Relaxed crystal structures

NaVSe2 (P2/c), relaxed in PBE:
{"group": "P2/c", "cell": {"a": 7.259, "b": 3.825, "c": 6.364, "beta": 107.71}, "sites": [["Na", "2e", 0, 0.2189, 0.25], ["V", "2f", 0.5, 0.8002, 0.25], ["Se", "4g", 0.2957, 0.2841, 0.0146]]}

V2OSe2 (I4/mmm), relaxed in PBE:
{"group": "I4/mmm", "cell": {"a": 3.894, "c": 13.653}, "sites": [["V", "4c", 0, 0.5, 0], ["O", "2a", 0, 0, 0], ["Se", "4e", 0, 0, 0.3736]]}

Eu2VO4 (I4/mmm), relaxed in PBE:
{"group": "I4/mmm", "cell": {"a": 3.813, "c": 12.485}, "sites": [["V", "2a", 0, 0, 0], ["Eu", "4e", 0, 0, 0.3552], ["O", "4c", 0, 0.5, 0], ["O", "4e", 0, 0, 0.1659]]}

Eu2VO3Br (P4/nmm), relaxed in PBE:
{"group": "P4/nmm", "origin": 2, "cell": {"a": 3.939, "c": 16.037}, "sites": [["V", "2c", 0.25, 0.25, 0.186], ["Eu", "2c", 0.25, 0.25, 0.9177], ["Eu", "2c", 0.25, 0.25, 0.7012], ["O", "2c", 0.25, 0.25, 0.064], ["O", "4f", 0.75, 0.25, 0.2011], ["Br", "2c", 0.25, 0.25, 0.389]]}

VOCl (Pmmn), relaxed in PBE:
{"group": "Pmmn", "origin": 2, "cell": {"a": 3.78, "b": 3.347, "c": 8.894}, "sites": [["V", "2b", 0.25, 0.75, 0.1014], ["O", "2a", 0.25, 0.25, 0.9558], ["Cl", "2a", 0.25, 0.25, 0.2898]]}

Cr2VO3Cl3 (Pmmn), relaxed in PBE:
{"group": "Pmmn", "origin": 2, "cell": {"a": 3.855, "b": 9.683, "c": 8.863}, "sites": [["V", "2b", 0.25, 0.75, 0.0985], ["Cr", "4e", 0.25, 0.082, 0.0976], ["O", "2a", 0.25, 0.25, 0.9553], ["O", "4e", 0.25, 0.5798, 0.9522], ["Cl", "2a", 0.25, 0.25, 0.2877], ["Cl", "4e", 0.25, 0.582, 0.2908]]}

Eu2VBr6 (R-3), relaxed in PBE:
{"group": "R-3", "cell": {"a": 7.368, "c": 21.273}, "sites": [["V", "3a", 0, 0, 0], ["Eu", "6c", 0, 0, 0.3274], ["Br", "18f", 0.2903, -0.0125, 0.0731]]}

Eu2VI6 (R-3), relaxed in PBE:
{"group": "R-3", "cell": {"a": 7.823, "c": 23.385}, "sites": [["V", "3a", 0, 0, 0], ["Eu", "6c", 0, 0, 0.3325], ["I", "18f", 0.2969, -0.0021, 0.0737]]}

VO(OH) (Cmc21), relaxed in PBE:
{"group": "Cmc2_1", "cell": {"a": 3.007, "b": 11.983, "c": 3.907}, "sites": [["V", "4a", 0, 0.6882, 0.25], ["O", "4a", 0, 0.3078, 0.2499], ["O", "4a", 0, 0.0753, 0.247], ["H", "4a", 0, 0.0196, 0.4401]]}

Eu2VI4Br2 (C2/m), relaxed in PBE:
{"group": "C2/m", "cell": {"a": 23.238, "b": 4.396, "c": 10.847, "beta": 135.82}, "sites": [["V", "2a", 0, 0, 0], ["Eu", "4i", 0.6678, 0, 0.0065], ["I", "4i", 0.6165, 0, 0.2148], ["I", "4i", 0.0222, 0, 0.7697], ["Br", "4i", 0.2956, 0, 0.2141]]}
